Relaxed structures: Ag3Sn with Zn on 5 of 18 Ag sites and Al on 1 of 6 Sn sites

The cell and atoms relaxed within their starting symmetry. The learned potential PET-MAD chose the sites of any additives.

The crystal (Ag13AlSn5Zn5), relaxed in r2SCAN:
24
Lattice="7.0132 -0.0752 0.127 3.1488 6.8689 0.0751 0.7153 1.5873 9.0048" pbc="T T T"
Ag 4.432 5.082 0.328
Ag 2.213 2.975 0.626
Zn 3.999 0.907 1.129
Sn 6.327 2.787 1.135
Zn 1.325 0.627 1.714
Sn 9.192 5.631 2.179
Ag 6.311 5.455 2.477
Ag 4.095 3.515 2.81
Zn 8.418 3.105 3.488
Ag 6.342 1.343 3.692
Sn 3.32 1.027 4.042
Ag 4.184 6.118 4.33
Ag 8.357 5.701 4.923
Sn 6.089 3.919 5.088
Ag 3.147 3.551 5.604
Zn 1.009 1.816 5.822
Ag 5.181 1.458 6.422
Ag 6.129 6.501 6.695
Sn 3.205 6.188 7.098
Ag 8 4.253 7.429
Ag 5.1 3.949 7.879
Al 2.891 2.166 8.014
Ag 7.094 1.819 8.596
Zn 7.87 6.942 8.813
